Relaxed structures: Cmcm VB(010) on Fm-3m ZrN(100)

5 cells of VB(010) on 4 of ZrN(100), with [201] along [011]; the film is strained by −2.0% and −4.4% in the plane and +1.1% along its normal. The learned potential PET-MAD placed the film on the substrate, for up to three pairs of terminations. DFT then relaxed up to 6 Å on each side of the interface, with the rest of the substrate held and the rest of the film rigid, and the same atoms of each slab alone.

The interface (30 B, 24 N, 30 V and 24 Zr atoms), relaxed in r2SCAN+rVV10:
108
Lattice="6.4773 0 0 0 6.4773 0 0 0 38.4" pbc="T T F"
N 0.004 0.001 7.095
N 3.243 0.001 7.095
N 0.004 3.24 7.095
N 3.243 3.24 7.095
Zr 1.621 1.62 7.298
Zr 4.859 1.62 7.298
Zr 1.621 4.858 7.298
Zr 4.859 4.858 7.298
N 1.621 1.619 9.45
N 4.86 1.619 9.45
Zr -0.001 3.237 9.483
Zr 3.238 3.237 9.483
N 1.621 4.857 9.45
N 4.86 4.857 9.45
Zr -0.001 6.476 9.483
Zr 3.238 6.476 9.483
N 0 0 11.759
N 3.239 0 11.759
Zr 1.619 1.619 11.759
Zr 4.858 1.619 11.759
N 0 3.239 11.759
N 3.239 3.239 11.759
Zr 1.619 4.858 11.759
Zr 4.858 4.858 11.759
Zr 0 0 14.05
Zr 3.239 0 14.05
N 1.619 1.619 14.05
N 4.858 1.619 14.05
Zr 0 3.239 14.05
Zr 3.239 3.239 14.05
N 1.619 4.858 14.05
N 4.858 4.858 14.05
N 3.227 0.005 16.323
Zr 1.62 1.619 16.32
N 0.013 3.233 16.323
N 3.245 3.25 16.327
Zr 4.858 4.857 16.32
N 6.472 6.466 16.327
Zr 4.859 1.619 16.41
Zr 1.619 4.858 16.357
N 1.62 4.858 18.453
Zr 0.111 0.143 18.63
Zr 3.13 3.095 18.629
Zr 6.332 3.346 18.631
Zr 3.385 6.369 18.63
N 4.859 1.618 18.67
N 1.621 1.619 18.907
N 4.859 4.857 18.908
V 4.86 1.618 20.732
V 2.202 0.408 20.884
V 1.042 2.829 20.884
V 3.625 4.285 20.883
V 6.097 5.428 20.883
B 0.26 0.923 21.565
B 2.983 2.313 21.565
B 5.53 3.514 21.564
B 1.622 4.857 21.573
B 4.191 6.199 21.564
B 3.574 0.995 22.527
B 6.147 2.242 22.526
B 2.286 3.577 22.55
B 4.861 4.857 22.55
B 0.958 6.137 22.55
V 5.499 0.32 23.26
V 1.622 1.618 23.251
V 4.222 2.916 23.26
V 0.325 4.192 23.264
V 2.919 5.522 23.264
V 3.563 0.974 24.906
V 6.158 2.263 24.906
V 2.271 3.561 24.906
V 4.861 4.857 24.906
V 0.973 6.152 24.906
B 5.508 0.323 25.607
B 1.622 1.618 25.607
B 4.213 2.914 25.607
B 0.327 4.209 25.607
B 2.917 5.505 25.607
B 2.27 0.323 26.604
B 4.861 1.618 26.604
B 0.974 2.913 26.604
B 3.565 4.209 26.604
B 6.156 5.504 26.604
V 0.326 0.971 27.304
V 2.917 2.266 27.304
V 5.508 3.562 27.304
V 1.622 4.857 27.304
V 4.213 6.153 27.304
V 2.271 0.323 28.928
V 4.862 1.618 28.928
V 0.975 2.914 28.928
V 3.566 4.209 28.928
V 6.157 5.505 28.928
B 0.327 0.97 29.65
B 2.918 2.266 29.65
B 5.509 3.561 29.65
B 1.622 4.857 29.65
B 4.213 6.152 29.65
B 3.567 0.969 30.637
B 6.157 2.264 30.637
B 2.271 3.56 30.637
B 4.862 4.855 30.637
B 0.976 6.151 30.637
V 5.51 0.323 31.279
V 1.623 1.618 31.279
V 4.214 2.914 31.279
V 0.328 4.209 31.279
V 2.919 5.505 31.279

The strained slab of Cmcm VB(010) alone (30 B and 30 V atoms), relaxed in r2SCAN+rVV10:
60
Lattice="6.4773 0 0 0 6.4773 0 0 0 24" pbc="T T F"
V 2.271 0.323 6.775
V 4.863 1.615 6.775
V 0.977 2.91 6.776
V 3.567 4.208 6.776
V 6.158 5.506 6.776
B 0.329 0.969 7.46
B 2.92 2.265 7.459
B 5.511 3.56 7.457
B 1.624 4.856 7.457
B 4.214 6.151 7.459
B 3.567 0.969 8.429
B 6.158 2.265 8.428
B 2.272 3.56 8.428
B 4.863 4.856 8.428
B 0.977 6.151 8.428
V 5.51 0.322 9.151
V 1.624 1.617 9.152
V 4.215 2.913 9.151
V 0.329 4.208 9.15
V 2.92 5.503 9.151
V 3.567 0.969 10.806
V 6.158 2.265 10.806
V 2.272 3.56 10.806
V 4.863 4.856 10.806
V 0.976 6.151 10.806
B 5.51 0.322 11.503
B 1.624 1.617 11.503
B 4.215 2.913 11.503
B 0.329 4.208 11.503
B 2.919 5.503 11.503
B 2.272 0.322 12.499
B 4.863 1.617 12.499
B 0.976 2.912 12.499
B 3.567 4.208 12.499
B 6.158 5.503 12.499
V 0.328 0.97 13.199
V 2.919 2.265 13.199
V 5.51 3.561 13.199
V 1.624 4.856 13.199
V 4.215 6.152 13.199
V 2.272 0.322 14.823
V 4.864 1.617 14.823
V 0.977 2.913 14.823
V 3.568 4.208 14.823
V 6.159 5.504 14.823
B 0.329 0.969 15.546
B 2.92 2.265 15.546
B 5.511 3.56 15.546
B 1.624 4.856 15.546
B 4.215 6.151 15.546
B 3.568 0.968 16.532
B 6.159 2.263 16.532
B 2.273 3.559 16.532
B 4.864 4.854 16.532
B 0.978 6.149 16.532
V 5.511 0.322 17.174
V 1.625 1.617 17.174
V 4.216 2.913 17.174
V 0.33 4.208 17.174
V 2.921 5.504 17.174

The interface (30 B, 24 N, 30 V and 24 Zr atoms), relaxed in r2SCAN+rVV10:
108
Lattice="6.4773 0 0 0 6.4773 0 0 0 38.4" pbc="T T F"
N 0.004 0.001 6.856
N 3.243 0.001 6.856
N 0.004 3.24 6.856
N 3.243 3.24 6.856
Zr 1.621 1.62 7.059
Zr 4.859 1.62 7.059
Zr 1.621 4.858 7.059
Zr 4.859 4.858 7.059
N 1.621 1.619 9.211
N 4.86 1.619 9.211
Zr -0.001 3.237 9.244
Zr 3.238 3.237 9.244
N 1.621 4.857 9.211
N 4.86 4.857 9.211
Zr -0.001 6.476 9.244
Zr 3.238 6.476 9.244
N 0 0 11.521
N 3.239 0 11.521
Zr 1.619 1.619 11.521
Zr 4.858 1.619 11.521
N 0 3.239 11.521
N 3.239 3.239 11.521
Zr 1.619 4.858 11.521
Zr 4.858 4.858 11.521
Zr 0 0 13.811
Zr 3.239 0 13.811
N 1.619 1.619 13.811
N 4.858 1.619 13.811
Zr 0 3.239 13.811
Zr 3.239 3.239 13.811
N 1.619 4.858 13.811
N 4.858 4.858 13.811
Zr 1.619 1.619 16.107
Zr 4.858 1.619 16.105
Zr 1.619 4.858 16.105
Zr 4.858 4.858 16.116
N 3.241 0.001 16.17
N 3.238 3.24 16.171
N 6.475 3.238 16.171
N 0.001 6.476 16.171
N 4.858 1.619 18.201
N 1.62 4.858 18.198
N 4.858 4.858 18.369
N 1.619 1.619 18.471
Zr 3.29 0.064 18.566
Zr 6.426 3.175 18.566
Zr 3.175 3.291 18.565
Zr 0.064 6.425 18.566
B 4.858 4.858 19.921
V 1.62 1.619 20.656
B 3.602 1.013 20.837
B 6.114 2.226 20.837
B 2.224 3.603 20.837
B 1.014 6.113 20.837
V 5.517 0.312 21.326
V 4.199 2.927 21.326
V 0.313 4.197 21.326
V 2.926 5.519 21.326
V 3.542 0.974 22.988
V 6.175 2.265 22.988
V 2.268 3.543 22.991
V 4.858 4.858 22.967
V 0.971 6.173 22.991
B 5.501 0.325 23.658
B 1.62 1.619 23.734
B 4.215 2.913 23.658
B 0.327 4.211 23.659
B 2.912 5.505 23.659
B 2.27 0.324 24.7
B 4.858 1.619 24.678
B 0.969 2.915 24.7
B 3.564 4.21 24.675
B 6.152 5.506 24.675
V 0.321 0.969 25.403
V 2.918 2.27 25.403
V 5.504 3.56 25.387
V 1.62 4.858 25.384
V 4.213 6.156 25.387
V 2.267 0.324 27.018
V 4.858 1.619 27.018
V 0.972 2.915 27.018
V 3.563 4.21 27.018
V 6.154 5.506 27.018
B 0.324 0.971 27.72
B 2.915 2.267 27.72
B 5.506 3.562 27.72
B 1.62 4.858 27.72
B 4.211 6.153 27.72
B 3.563 0.97 28.734
B 6.154 2.266 28.734
B 2.268 3.561 28.734
B 4.859 4.857 28.734
B 0.972 6.152 28.734
V 5.506 0.323 29.401
V 1.619 1.618 29.401
V 4.21 2.913 29.401
V 0.324 4.209 29.401
V 2.915 5.504 29.401
V 3.564 0.972 31.126
V 6.155 2.268 31.126
V 2.269 3.563 31.126
V 4.86 4.859 31.126
V 0.973 6.154 31.126
B 5.508 0.323 31.55
B 1.621 1.618 31.55
B 4.212 2.914 31.55
B 0.326 4.209 31.55
B 2.917 5.505 31.55

The strained slab of Cmcm VB(010) alone (30 B and 30 V atoms), relaxed in r2SCAN+rVV10:
60
Lattice="6.4773 0 0 0 6.4773 0 0 0 24" pbc="T T F"
B 3.564 0.971 6.596
B 6.155 2.267 6.596
B 2.269 3.562 6.596
B 4.86 4.858 6.596
B 0.973 6.153 6.596
V 5.507 0.324 7.069
V 1.621 1.619 7.069
V 4.212 2.915 7.069
V 0.325 4.21 7.069
V 2.916 5.506 7.069
V 3.564 0.971 8.797
V 6.155 2.267 8.797
V 2.268 3.562 8.797
V 4.859 4.858 8.797
V 0.973 6.153 8.797
B 5.507 0.324 9.454
B 1.621 1.619 9.454
B 4.211 2.914 9.454
B 0.325 4.21 9.454
B 2.916 5.505 9.454
B 2.268 0.324 10.482
B 4.859 1.619 10.482
B 0.973 2.914 10.482
B 3.564 4.21 10.482
B 6.155 5.505 10.482
V 0.325 0.971 11.187
V 2.916 2.267 11.187
V 5.507 3.562 11.187
V 1.621 4.858 11.187
V 4.211 6.153 11.187
V 2.268 0.324 12.813
V 4.859 1.619 12.813
V 0.973 2.915 12.813
V 3.564 4.21 12.813
V 6.155 5.505 12.813
B 0.325 0.971 13.515
B 2.916 2.266 13.515
B 5.507 3.562 13.515
B 1.621 4.857 13.515
B 4.212 6.153 13.515
B 3.564 0.97 14.529
B 6.155 2.266 14.529
B 2.269 3.561 14.529
B 4.86 4.857 14.529
B 0.973 6.152 14.529
V 5.507 0.322 15.195
V 1.62 1.618 15.195
V 4.211 2.913 15.195
V 0.325 4.208 15.195
V 2.916 5.504 15.195
V 3.565 0.972 16.921
V 6.156 2.267 16.921
V 2.27 3.563 16.921
V 4.861 4.858 16.921
V 0.974 6.154 16.921
B 5.509 0.323 17.345
B 1.622 1.618 17.345
B 4.213 2.913 17.345
B 0.327 4.209 17.345
B 2.918 5.505 17.345
